Relaxed structures: LuCoH6

Biaxial strain was applied to LuCoH6 in the (0001) plane. Positive strain is tensile. Indices refer to the conventional cell of the ordered crystal (R-3m). The atoms and the rest of the lattice relaxed, so that the only stress is the imposed one.

LuCoH6 (R-3m), +0.75% biaxial strain in the (0001) plane, relaxed in r2SCAN:
{"group": "R-3m", "cell": {"a": 4.231, "c": 10.907}, "sites": [["Co", "3b", 0, 0, 0.5], ["H", "18h", 0.0064, 0.5032, 0.9098], ["Lu", "3a", 0, 0, 0]]}

LuCoH6 (R-3m), +0.75% biaxial strain in the (0001) plane, relaxed in PBEsol:
{"group": "R-3m", "cell": {"a": 4.209, "c": 10.633}, "sites": [["Co", "3b", 0, 0, 0.5], ["H", "18h", 0.015, 0.5075, 0.9101], ["Lu", "3a", 0, 0, 0]]}

LuCoH6 (R-3m), +1.5% biaxial strain in the (0001) plane, relaxed in r2SCAN:
{"group": "R-3m", "cell": {"a": 4.263, "c": 10.867}, "sites": [["Co", "3b", 0, 0, 0.5], ["H", "18h", 0.0046, 0.5023, 0.91], ["Lu", "3a", 0, 0, 0]]}

LuCoH6 (R-3m), +1.5% biaxial strain in the (0001) plane, relaxed in PBEsol:
{"group": "R-3m", "cell": {"a": 4.24, "c": 10.587}, "sites": [["Co", "3b", 0, 0, 0.5], ["H", "18h", 0.0131, 0.5065, 0.9103], ["Lu", "3a", 0, 0, 0]]}

LuCoH6 (R-3m), +2.25% biaxial strain in the (0001) plane, relaxed in r2SCAN:
{"group": "R-3m", "cell": {"a": 4.294, "c": 10.828}, "sites": [["Co", "3b", 0, 0, 0.5], ["H", "18h", 0.0028, 0.5014, 0.9102], ["Lu", "3a", 0, 0, 0]]}

LuCoH6 (R-3m), +2.25% biaxial strain in the (0001) plane, relaxed in PBEsol:
{"group": "R-3m", "cell": {"a": 4.271, "c": 10.544}, "sites": [["Co", "3b", 0, 0, 0.5], ["H", "18h", 0.0111, 0.5056, 0.9106], ["Lu", "3a", 0, 0, 0]]}

LuCoH6 (R-3m), +2.25% biaxial strain in the (0001) plane, other dimensions held, relaxed in r2SCAN:
{"group": "R-3m", "cell": {"a": 4.294, "c": 10.952}, "sites": [["Co", "3b", 0, 0, 0.5], ["H", "18h", 0.0022, 0.5011, 0.9099], ["Lu", "3a", 0, 0, 0]]}

LuCoH6 (R-3m), +2.25% biaxial strain in the (0001) plane, other dimensions held, relaxed in PBEsol:
{"group": "R-3m", "cell": {"a": 4.271, "c": 10.681}, "sites": [["Co", "3b", 0, 0, 0.5], ["H", "18h", 0.0103, 0.5051, 0.9103], ["Lu", "3a", 0, 0, 0]]}
